Relaxed surfaces of N3Ti4Cd5 (R3m)

Miller indices refer to the conventional cell with roughly a = 3.0 Å, c = 65.9 Å. A slab's termination, or an adsorbate's site, needn't be the most stable one. Unless it was free, the lattice is the bulk crystal's, which may come from another functional.

A (0001) slab (5 Cd, 3 N and 4 Ti atoms), relaxed in r2SCAN with the first 8 atoms held:
12
Lattice="3.044 0 0 -1.522 2.6362 0 0 0 34.1086" pbc="T T F"
Cd 0 0 12.399
Ti 1.522 0.879 14.791
N 0 1.757 15.864
Ti 0 0 17.078
N 1.522 0.879 18.309
Ti 0 1.757 19.54
N 0 0 20.756
Ti 1.522 0.879 21.825
Cd 0 0 7.024
Cd 1.522 0.879 9.779
Cd 0 1.757 24.241
Cd 0 0 26.948

A (0 1 -1 11) slab (25 Cd, 15 N and 20 Ti atoms), relaxed in r2SCAN with the first 23 atoms held:
60
Lattice="3.044 0 0 1.522 23.9854 0 0 0 26.545" pbc="T T F"
Ti 1.522 15.068 11.27
N 3.044 13.603 11.585
Cd 3.044 9.723 11.797
Ti 1.522 12.266 11.957
Cd 1.522 4.04 12.175
Cd 3.044 6.714 12.393
Ti 3.044 19.767 12.379
Cd 1.522 22.315 12.541
Cd 1.522 1.004 12.759
N 1.522 18.433 12.752
Ti 3.044 16.967 13.067
N 1.522 15.486 13.375
Ti 3.044 14.005 13.683
N 1.522 12.54 13.998
Cd 1.522 8.661 14.21
Ti 3.044 11.204 14.37
Cd 3.044 2.978 14.588
Cd 1.522 5.652 14.805
Ti 1.522 18.704 14.792
Cd 3.044 21.253 14.954
N 3.044 17.371 15.165
Cd 1.522 23.927 15.172
Ti 1.522 15.904 15.479
Cd 1.522 6.223 6.968
Cd 3.044 0.229 7.126
Cd 1.522 2.874 7.526
Cd 3.044 8.778 7.605
Ti 3.044 21.693 7.667
N 1.522 20.426 7.861
Ti 3.044 18.998 8.417
N 1.522 17.555 8.573
Ti 3.044 16.19 9.029
N 1.522 14.681 9.136
Cd 1.522 10.884 9.184
Cd 3.044 5.007 9.366
Ti 3.044 13.413 9.542
Cd 1.522 7.672 10.013
Ti 1.522 20.888 9.962
Cd 3.044 23.476 9.979
Cd 3.044 2.091 10.23
N 3.044 19.489 10.372
Ti 1.522 18.042 10.701
N 3.044 16.561 10.972
N 3.044 14.413 15.779
Ti 1.522 12.935 16.047
N 3.044 11.493 16.379
Cd 3.044 7.499 16.637
Ti 1.522 10.091 16.785
Cd 1.522 1.807 17.215
Ti 3.044 17.571 17.216
Cd 1.523 20.117 17.542
N 1.522 16.298 17.616
Ti 3.044 14.79 17.723
Cd 3.044 4.379 17.839
Cd 3.045 22.771 17.757
N 1.522 13.422 18.175
Ti 3.044 11.975 18.335
N 1.522 10.549 18.88
Ti 3.044 9.265 19.038
Cd 1.522 6.725 19.235

A (0001) slab (5 Cd, 3 N and 4 Ti atoms), relaxed in r2SCAN with the first 8 atoms held:
12
Lattice="3.044 0 0 -1.522 2.6362 0 0 0 34.1164" pbc="T T F"
Ti 0 0 12.256
N 1.522 0.879 13.329
Ti 0 1.757 14.543
N 0 0 15.774
Ti 1.522 0.879 17.005
N 0 1.757 18.22
Ti 0 0 19.29
Cd 1.522 0.879 21.688
Cd 0 0 7.16
Cd 0 1.757 9.844
Cd 0 1.757 24.343
Cd 1.522 0.879 27.111
